Relaxed structures: Fm-3m Cu(111) on P42/mnm CrO2(101)

4 cells of Cu(111) on 1 of CrO2(101), with [1-21] along [010]; the film is strained by +4.7% and +0.8% in the plane and −1.7% along its normal. The learned potential PET-MAD placed the film on the substrate, for up to three pairs of terminations. DFT then relaxed up to 6 Å on each side of the interface, with the rest of the substrate held and the rest of the film rigid, and the same atoms of each slab alone.

The interface (10 Cr, 24 Cu and 20 O atoms), relaxed in r2SCAN+rVV10:
54
Lattice="4.4063 0 0 0 5.2827 0 0 0 36" pbc="T T F"
O 1.333 0.035 6.573
O 0.87 2.677 6.573
Cr 0 1.147 7.308
Cr 2.203 3.789 7.308
O 3.073 2.26 8.044
O 3.537 4.901 8.044
O 0.87 1.069 9.003
O 1.333 3.71 9.003
Cr 2.203 2.181 9.739
Cr 0 4.823 9.739
O 3.073 0.652 10.474
O 3.537 3.294 10.474
O 1.333 2.103 11.434
O 0.87 4.744 11.434
Cr 2.203 0.574 12.169
Cr 0 3.215 12.169
O 3.533 1.69 12.914
O 3.069 4.328 12.913
O 1.324 0.477 13.861
O 0.881 3.114 13.858
Cr 0.023 1.587 14.582
Cr 2.176 4.236 14.584
O 3.114 2.741 15.347
O 3.492 0.103 15.35
O 0.912 1.458 16.324
O 1.293 4.098 16.32
Cr 2.249 2.562 16.92
Cr 4.352 5.208 16.945
O 3.187 1.154 17.898
O 3.396 3.781 17.938
Cu 2.126 0.42 19.365
Cu 0.02 1.68 19.384
Cu 2.216 3.119 19.516
Cu 0.056 4.266 19.511
Cu 3.692 0.406 21.426
Cu 1.478 1.735 21.404
Cu 1.499 4.419 21.45
Cu 3.711 3.018 21.486
Cu 0.793 0.423 23.462
Cu 2.991 1.721 23.453
Cu 0.81 3.057 23.464
Cu 3.004 4.377 23.454
Cu 2.294 0.413 25.469
Cu 0.091 1.734 25.469
Cu 2.294 3.054 25.469
Cu 0.091 4.375 25.469
Cu 3.795 0.409 27.466
Cu 1.592 1.73 27.466
Cu 3.795 3.051 27.466
Cu 1.592 4.371 27.466
Cu 0.891 0.41 29.447
Cu 3.094 1.73 29.447
Cu 0.891 3.051 29.447
Cu 3.094 4.372 29.447

The slab of P42/mnm CrO2(101) alone (10 Cr and 20 O atoms), relaxed in r2SCAN+rVV10:
30
Lattice="4.4063 0 0 0 5.2827 0 0 0 25.6" pbc="T T F"
O 1.333 0.035 7.203
O 0.87 2.677 7.203
Cr 0 1.147 7.939
Cr 2.203 3.789 7.939
O 3.073 2.26 8.674
O 3.537 4.901 8.674
O 0.87 1.069 9.634
O 1.333 3.71 9.634
Cr 2.203 2.181 10.369
Cr 0 4.823 10.369
O 3.073 0.652 11.105
O 3.537 3.294 11.105
O 1.333 2.103 12.064
O 0.87 4.744 12.064
Cr 2.203 0.574 12.8
Cr 0 3.215 12.8
O 3.546 1.678 13.539
O 3.064 4.32 13.539
O 1.339 0.49 14.492
O 0.864 3.132 14.492
Cr 0.051 1.593 15.224
Cr 2.152 4.234 15.224
O 3.528 0.067 15.929
O 3.083 2.709 15.929
O 1.305 4.158 16.95
O 0.897 1.517 16.951
Cr 2.375 2.578 17.567
Cr 4.235 5.22 17.567
O 3.144 1.135 18.319
O 3.467 3.774 18.318

The strained slab of Fm-3m Cu(111) alone (24 Cu atoms), relaxed in r2SCAN+rVV10:
24
Lattice="4.4063 0 0 0 5.2827 0 0 0 23.04" pbc="T T F"
Cu 2.01 0.409 6.512
Cu 4.213 1.73 6.512
Cu 2.01 3.05 6.512
Cu 4.213 4.371 6.512
Cu 3.535 0.409 8.498
Cu 1.331 1.73 8.499
Cu 3.534 3.05 8.499
Cu 1.331 4.371 8.498
Cu 0.666 0.409 10.51
Cu 2.869 1.73 10.51
Cu 0.666 3.05 10.51
Cu 2.869 4.371 10.51
Cu 2.168 0.409 12.521
Cu 4.371 1.73 12.521
Cu 2.168 3.05 12.521
Cu 4.371 4.371 12.521
Cu 3.669 0.405 14.517
Cu 1.466 1.726 14.517
Cu 3.669 3.047 14.517
Cu 1.466 4.367 14.517
Cu 0.765 0.406 16.499
Cu 2.968 1.726 16.499
Cu 0.765 3.047 16.499
Cu 2.968 4.368 16.499
